Relaxed surfaces of FeMnSiAl3 (Amm2)

Miller indices refer to the conventional cell with roughly a = 4.3 Å, b = 4.3 Å, c = 8.1 Å. A slab's termination, or an adsorbate's site, needn't be the most stable one. Unless it was free, the lattice is the bulk crystal's, which may come from another functional.

A (001) slab (12 Al, 4 Fe, 4 Mn and 4 Si atoms, net moment 0.1 μB), relaxed in r2SCAN with the first 8 atoms held:
24
Lattice="4.2169 0 0 0 4.2215 0 0 0 29.16" pbc="T T F"
Mn 2.108 0 12.483
Fe 0 2.111 12.461
Al 0 0 13.822
Al 2.108 2.111 13.815
Al 2.108 0 15.338
Si 0 2.111 15.42
Fe 0 0 16.56
Mn 2.108 2.111 16.582
Al 2.108 0 7.064
Si 0 2.111 7.193
Mn 2.108 2.111 8.261
Fe 0 0 8.394
Al 2.108 0 9.704
Al 0 2.111 9.709
Si 0 0 11.301
Al 2.108 2.111 11.255
Al 2.108 0 17.911
Al 0 2.111 17.926
Al 2.108 2.111 19.443
Si 0 0 19.539
Mn 2.108 0 20.732
Fe 0 2.111 20.673
Al 2.108 2.111 22.027
Al 0 0 22.068

A (010) slab (15 Al, 5 Fe, 5 Mn and 5 Si atoms, net moment 3.9 μB), relaxed in r2SCAN:
30
Lattice="4.2169 0 0 0 8.1975 0 0 0 22.7231" pbc="T T F"
Al 2.108 1.225 6.89
Mn 2.108 4.161 6.968
Al 2.108 6.917 7.043
Al 0 2.691 7.087
Si 0 5.484 7.137
Fe 0 8.178 7.237
Mn 2.108 0.051 9.241
Si 0 1.197 9.244
Al 2.108 2.748 9.214
Fe 0 4.154 9.214
Al 2.108 5.394 9.268
Al 0 6.897 9.307
Fe 0 0.089 11.362
Al 2.108 1.295 11.362
Al 0 2.783 11.362
Mn 2.108 4.111 11.362
Si 0 5.264 11.362
Al 2.108 6.922 11.362
Al 0 6.897 13.416
Mn 2.108 0.051 13.482
Si 0 1.197 13.479
Al 2.108 2.748 13.509
Fe 0 4.154 13.509
Al 2.108 5.394 13.455
Fe 0 8.178 15.486
Al 0 2.691 15.636
Si 0 5.484 15.586
Al 2.108 6.917 15.68
Al 2.108 1.225 15.833
Mn 2.108 4.161 15.755

A (100) slab (12 Al, 4 Fe, 4 Mn and 4 Si atoms, net moment 1.2 μB), relaxed in r2SCAN with the first 12 atoms held:
24
Lattice="4.2215 0 0 2.1108 4.0988 0 0 0 29.0391" pbc="T T F"
Al 2.111 1.306 11.357
Si 4.222 2.904 11.357
Fe 2.111 4.043 11.357
Al 4.222 1.298 13.465
Al 2.111 2.821 13.465
Mn 4.222 4.065 13.465
Al 2.111 1.306 15.574
Si 4.222 2.904 15.574
Fe 2.111 4.043 15.574
Al 4.222 1.298 17.682
Al 2.111 2.821 17.682
Mn 4.222 4.065 17.682
Al 2.111 1.358 7.023
Si 4.222 2.9 7.118
Fe 2.111 4.044 7.128
Al 4.222 1.297 9.244
Al 2.111 2.802 9.238
Mn 4.222 4.068 9.248
Al 2.111 1.353 19.815
Si 4.222 2.908 19.751
Fe 2.111 4.022 19.83
Al 4.222 1.343 21.889
Mn 4.222 4.053 21.947
Al 2.111 2.753 22.164

A (113) slab (18 Al, 6 Fe, 6 Mn and 6 Si atoms, net moment 3.2 μB), relaxed in r2SCAN with the first 12 atoms held:
36
Lattice="5.9669 0 0 1.4868 6.0685 0 0 0 24.5317" pbc="T T F"
Al 5.97 1.445 11.17
Al 2.987 1.45 11.176
Mn 2.983 5.514 11.195
Fe 5.967 5.499 11.179
Si 1.493 3.629 11.347
Al 4.477 3.573 11.285
Fe 2.987 3.299 13.194
Mn 5.97 3.314 13.211
Al 1.493 5.319 13.191
Al 4.477 5.313 13.185
Al 1.497 1.373 13.3
Si 4.48 1.429 13.362
Mn 1.462 3.87 7.034
Al 5.97 5.908 6.963
Al 3.015 5.957 6.993
Al 3.119 2.02 7.13
Si 5.848 2.001 7.288
Fe 4.513 4.018 7.318
Fe 1.5 1.677 9.124
Mn 4.462 1.676 9.208
Al 2.978 3.659 9.201
Al 5.978 3.658 9.224
Al 1.494 5.829 9.231
Si 4.475 5.84 9.256
Fe 5.958 1.105 15.202
Al 4.425 3.139 15.202
Mn 2.99 1.066 15.277
Al 1.526 3.056 15.271
Al 6.032 5.214 15.296
Si 2.924 5.346 15.339
Fe 4.42 4.95 17.082
Al 4.56 0.768 17.348
Al 1.382 0.905 17.338
Si 5.758 3.016 17.405
Mn 1.485 4.744 17.485
Al 3.164 2.915 17.553
